Relaxed structures from a DFT study of these cases:
- an inhibitor layer of p-toluidine (bound by toluidine → C7H8N* + ½ H2) on bare Cu(111)
- a full inhibitor layer of p-toluidine (bound by toluidine → C7H8N* + ½ H2) on bare Cu(111)

They can include metastable forms and reference structures, such as a clean host or a free molecule. Learned potentials proposed many of the starting structures, and made any amorphous part.

A slab (C35Cu108H40N5), relaxed in r2SCAN+rVV10 with the first 54 atoms held:
188
Lattice="13.0813 0 0 -6.5407 11.3288 0 0 0 27.5" pbc="T T F"
Cu 2.907 0 6
Cu 7.267 0 6
Cu 11.628 0 6
Cu 0.727 1.259 6
Cu 5.087 1.259 6
Cu 9.448 1.259 6
Cu -1.454 2.518 6
Cu 2.907 2.518 6
Cu 7.267 2.518 6
Cu 0.727 3.776 6
Cu 5.087 3.776 6
Cu 9.448 3.776 6
Cu -1.454 5.035 6
Cu 2.907 5.035 6
Cu 7.267 5.035 6
Cu -3.634 6.294 6
Cu 0.727 6.294 6
Cu 5.087 6.294 6
Cu -1.454 7.553 6
Cu 2.907 7.553 6
Cu 7.267 7.553 6
Cu -3.634 8.811 6
Cu 0.727 8.811 6
Cu 5.087 8.811 6
Cu -5.814 10.07 6
Cu -1.453 10.07 6
Cu 2.907 10.07 6
Cu 1.454 0 8.055
Cu 5.814 0 8.055
Cu 10.174 0 8.055
Cu -0.727 1.259 8.055
Cu 3.634 1.259 8.055
Cu 7.994 1.259 8.055
Cu 1.454 2.518 8.055
Cu 5.814 2.518 8.055
Cu 10.174 2.518 8.055
Cu -0.727 3.776 8.055
Cu 3.634 3.776 8.055
Cu 7.994 3.776 8.055
Cu -2.907 5.035 8.055
Cu 1.454 5.035 8.055
Cu 5.814 5.035 8.055
Cu -0.727 6.294 8.055
Cu 3.634 6.294 8.055
Cu 7.994 6.294 8.055
Cu -2.907 7.553 8.055
Cu 1.454 7.553 8.055
Cu 5.814 7.553 8.055
Cu -5.087 8.811 8.055
Cu -0.727 8.811 8.055
Cu 3.634 8.811 8.055
Cu -2.907 10.07 8.055
Cu 1.454 10.07 8.055
Cu 5.814 10.07 8.055
Cu 13.072 0.005 10.088
Cu 6.511 1.224 10.126
Cu 10.909 1.23 10.093
Cu 2.148 1.285 10.143
Cu -0.007 2.501 10.077
Cu 8.716 2.497 10.068
Cu 2.179 3.766 10.11
Cu 6.523 3.754 10.07
Cu 10.89 3.772 10.06
Cu 4.336 4.995 10.113
Cu 8.715 5.018 10.073
Cu -0.002 5.061 10.099
Cu -2.193 6.288 10.068
Cu 6.551 6.291 10.106
Cu 0.001 7.546 10.105
Cu 4.342 7.529 10.071
Cu 8.72 7.544 10.117
Cu -2.203 8.837 10.149
Cu 2.158 8.776 10.116
Cu 6.547 8.775 10.078
Cu -4.358 10.05 10.075
Cu 4.377 10.071 10.105
Cu -2.178 11.318 10.108
Cu 2.167 11.308 10.076
Cu 4.348 2.463 10.181
Cu 2.177 6.25 10.183
Cu -0.004 10.023 10.177
Cu 2.828 0.003 12.044
Cu -1.537 7.528 12.049
Cu 7.237 10.063 12.012
Cu 9.462 1.254 12.083
Cu 7.301 2.486 12.083
Cu 11.562 2.575 12.057
Cu 5.167 3.719 12.119
Cu 9.429 3.744 12.13
Cu 0.632 3.791 12.05
Cu -1.497 5.025 12.123
Cu 7.294 4.991 12.083
Cu 9.452 6.212 12.101
Cu 5.107 6.254 12.077
Cu 2.991 7.513 12.137
Cu 5.104 8.776 12.07
Cu 2.926 10.044 12.076
Cu 0.81 11.287 12.13
Cu 0.661 1.29 12.227
Cu 2.85 2.507 12.238
Cu 0.668 6.265 12.223
Cu 7.24 7.481 12.236
Cu -3.677 8.813 12.245
Cu -1.494 10.045 12.234
Cu 5.053 11.276 12.241
Cu 5.087 1.209 12.307
Cu 2.915 4.994 12.279
Cu 0.727 8.765 12.282
N 12.632 0.697 13.777
N 0.632 7.519 13.847
N 8.305 8.155 13.772
N 2.785 3.776 13.869
H 5.363 4.504 13.889
N -1.523 11.283 13.88
H 7.513 0.922 13.99
H 3.106 8.503 13.992
H 12.028 1.401 14.197
H 7.744 8.866 14.238
H 1.861 3.752 14.291
H -0.282 7.385 14.271
H -2.44 11.153 14.301
C 5.093 3.734 14.63
C 7.313 0.102 14.689
H 2.038 0.869 14.656
C 2.921 7.654 14.659
H -2.305 8.209 14.67
C 3.74 3.431 14.823
C 1.618 7.154 14.766
C 8.852 7.301 14.77
C -0.539 10.958 14.818
C -6.409 11.247 14.816
H 7.047 6.191 15.101
C 1.462 0.118 15.19
C -2.9 7.448 15.168
H 4.907 10.096 15.214
H 7.119 3.507 15.265
H 9.328 0.097 15.405
C 8.078 6.332 15.416
H 4.939 7.628 15.367
C 6.083 3.266 15.486
C 3.939 7.227 15.508
C 5.934 10.282 15.513
C 1.788 11.024 15.551
C 1.37 6.237 15.802
H 0.383 5.792 15.885
C -0.798 10.111 15.91
C 3.414 2.729 15.996
H -1.802 9.732 16.06
H 2.373 2.514 16.213
C -2.369 6.684 16.198
C -4.517 10.739 16.245
C 8.617 5.562 16.438
C 3.686 6.344 16.549
H -1.345 6.854 16.514
H -3.492 10.95 16.535
C 5.762 2.531 16.621
C 6.508 9.57 16.56
C 1.533 10.162 16.61
C 2.375 5.866 16.68
C 0.212 9.727 16.774
C 4.403 2.294 16.864
H 7.994 4.822 16.931
C -3.14 5.724 16.852
C -5.249 9.787 16.949
H 5.914 8.828 17.086
H 7.812 2.2 17.166
H 5.742 6.233 17.168
H 3.578 10.119 17.275
H 2.15 5.159 17.473
C 4.751 5.948 17.526
C 6.813 2.071 17.585
H -0.026 9.064 17.601
C 2.598 9.753 17.583
H 4.749 4.87 17.695
H 2.654 8.665 17.668
H 6.691 1.014 17.828
H 4.113 1.749 17.759
H 10.162 3.88 17.94
C -2.582 4.917 17.987
H -1.492 4.923 17.981
H 8.266 7.947 17.97
C -4.646 9.02 18.088
H -3.57 9.185 18.148
H 6.763 2.634 18.523
H 4.596 6.434 18.496
H 2.392 10.151 18.581
H -2.909 5.316 18.952
H -5.087 9.321 19.043
